Relaxed structures: Fm-3m LaSe(100) on P42/mnm NiF2(100)

3 cells of LaSe(100) on 4 of NiF2(100), with [001] along [001]; the film is strained by +1.2% and +0.5% in the plane and −0.1% along its normal. The learned potential PET-MAD placed the film on the substrate, for up to three pairs of terminations. DFT then relaxed up to 6 Å on each side of the interface, with the rest of the substrate held and the rest of the film rigid, and the same atoms of each slab alone.

The interface (64 F, 12 La, 32 Ni and 12 Se atoms), relaxed in r2SCAN+rVV10:
120
Lattice="-6.1155 0 0 -3.0578 -9.2369 0 0 0 43.2" pbc="T T F"
F -6.116 -7.576 6.64
F -3.059 -7.576 6.64
F -6.116 -2.957 6.64
F -3.059 -2.957 6.64
Ni -7.645 -6.989 7.616
Ni -4.587 -6.989 7.616
Ni -4.587 -2.37 7.616
Ni -1.53 -2.37 7.616
F -6.116 -5.92 8.467
F -3.059 -5.92 8.467
F -6.116 -1.302 8.467
F -3.059 -1.302 8.467
F -7.646 -8.293 9.058
F -4.588 -8.293 9.058
F -4.588 -3.675 9.058
F -1.53 -3.675 9.058
Ni -6.117 -9.235 9.938
Ni -3.059 -9.235 9.938
Ni -6.117 -4.617 9.938
Ni -3.059 -4.617 9.938
F -7.645 -5.542 10.823
F -4.587 -5.542 10.823
F -4.588 -0.923 10.823
F -1.53 -0.923 10.823
F -6.115 -7.843 11.332
F -3.057 -7.843 11.332
F -6.115 -3.224 11.332
F -3.058 -3.224 11.332
Ni -7.644 -6.928 12.226
Ni -4.587 -6.928 12.226
Ni -4.587 -2.309 12.226
Ni -1.529 -2.309 12.226
F -6.115 -6.017 13.137
F -3.058 -6.017 13.137
F -6.115 -1.398 13.137
F -3.058 -1.398 13.137
F -7.644 -8.326 13.624
F -4.587 -8.326 13.624
F -4.587 -3.707 13.624
F -1.529 -3.707 13.624
Ni -6.115 -4.618 14.535
Ni -3.058 -4.618 14.535
Ni -3.058 0 14.535
Ni 0 0 14.535
F -7.644 -5.529 15.446
F -4.587 -5.529 15.446
F -4.587 -0.911 15.446
F -1.529 -0.911 15.446
F -6.115 -7.839 15.933
F -3.058 -7.839 15.933
F -6.115 -3.22 15.933
F -3.058 -3.22 15.933
Ni -7.644 -6.928 16.844
Ni -4.587 -6.928 16.844
Ni -4.587 -2.309 16.844
Ni -1.529 -2.309 16.844
F -6.115 -6.017 17.755
F -3.058 -6.017 17.755
F -6.115 -1.398 17.755
F -3.058 -1.398 17.755
F -7.644 -8.326 18.242
F -4.587 -8.326 18.242
F -4.587 -3.707 18.242
F -1.529 -3.707 18.242
Ni -6.115 -4.618 19.153
Ni -3.058 -4.618 19.153
Ni -3.058 0 19.153
Ni 0 0 19.153
F -7.645 -5.503 20.034
F -4.587 -5.495 20.033
F -4.586 -0.938 20.115
F -1.53 -0.942 20.108
F -6.124 -7.797 20.48
F -3.049 -7.794 20.475
F -6.106 -3.285 20.65
F -3.067 -3.285 20.652
Ni -7.646 -6.881 21.401
Ni -4.586 -6.88 21.386
Ni -4.588 -2.361 21.567
Ni -1.528 -2.37 21.556
F -6.112 -6.017 22.322
F -3.062 -6.014 22.323
F -6.123 -1.472 22.474
F -3.051 -1.473 22.476
F -7.652 -8.334 22.722
F -4.591 -8.328 22.679
F -1.528 -3.681 23.118
F -4.58 -3.69 23.176
Ni -6.121 -9.07 23.654
Ni -3.066 -9.071 23.665
Ni -6.1 -4.699 23.947
Ni -3.066 -4.697 23.946
F -4.586 -6.062 24.737
F -4.588 -0.68 24.739
F -7.646 -5.693 24.758
F -4.601 -9.164 24.93
La -4.568 -7.53 26.644
La -7.626 -4.575 26.818
La -4.564 -1.614 26.845
Se -7.625 -7.72 27.178
Se -4.569 -4.559 27.308
Se -1.505 -1.573 27.277
Se -4.567 -7.68 29.984
Se -4.565 -1.523 30.034
Se -7.625 -4.611 30.052
La -7.626 -7.683 30.192
La -4.566 -4.605 30.238
La -1.508 -1.529 30.224
Se -7.626 -7.687 33.171
La -4.567 -7.686 33.211
La -7.624 -4.607 33.211
Se -4.568 -4.608 33.171
La -4.567 -1.528 33.211
Se -1.51 -1.529 33.171
La -7.629 -7.684 36.062
La -4.571 -4.605 36.062
La -1.513 -1.526 36.062
Se -4.569 -7.684 36.352
Se -7.627 -4.605 36.352
Se -4.569 -1.526 36.352

The strained slab of Fm-3m LaSe(100) alone (12 La and 12 Se atoms), relaxed in r2SCAN+rVV10:
24
Lattice="-6.1155 0 0 -3.0578 -9.2369 0 0 0 22.4" pbc="T T F"
Se -7.64 -7.831 6.49
Se -4.582 -4.752 6.49
Se -1.524 -1.673 6.49
La -4.582 -7.831 6.794
La -7.639 -4.752 6.794
La -4.582 -1.673 6.794
La -7.638 -7.833 9.621
La -4.581 -4.754 9.621
La -1.523 -1.675 9.621
Se -4.58 -7.833 9.716
Se -7.638 -4.754 9.716
Se -4.58 -1.675 9.716
Se -7.638 -7.835 12.684
La -4.579 -7.834 12.725
La -7.637 -4.755 12.725
Se -4.58 -4.756 12.684
La -4.579 -1.676 12.725
Se -1.523 -1.677 12.684
La -7.641 -7.832 15.576
La -4.583 -4.753 15.576
La -1.526 -1.674 15.576
Se -4.582 -7.832 15.866
Se -7.639 -4.753 15.866
Se -4.582 -1.674 15.866
